Relaxed crystal structures

Fe3Co4Ga (Im-3m), relaxed in r2SCAN:
{"group": "Im-3m", "cell": {"a": 5.683}, "sites": [["Ga", "2a", 0, 0, 0], ["Fe", "6b", 0, 0.5, 0.5], ["Co", "8c", 0.25, 0.25, 0.25]]}

Fe3Co4Ge2 (P-3m1), relaxed in r2SCAN:
{"group": "P-3m1", "cell": {"a": 4.02, "c": 14.841}, "sites": [["Fe", "1a", 0, 0, 0], ["Fe", "2d", "1/3", "2/3", 0.2227], ["Fe", "2d", "1/3", "2/3", 0.5556], ["Fe", "1b", 0, 0, 0.5], ["Co", "2d", "1/3", "2/3", 0.0552], ["Co", "2c", 0, 0, 0.166], ["Co", "2d", "1/3", "2/3", 0.7244], ["Co", "2d", "1/3", "2/3", 0.3881], ["Ge", "2d", "1/3", "2/3", 0.889], ["Ge", "2c", 0, 0, 0.3336]]}
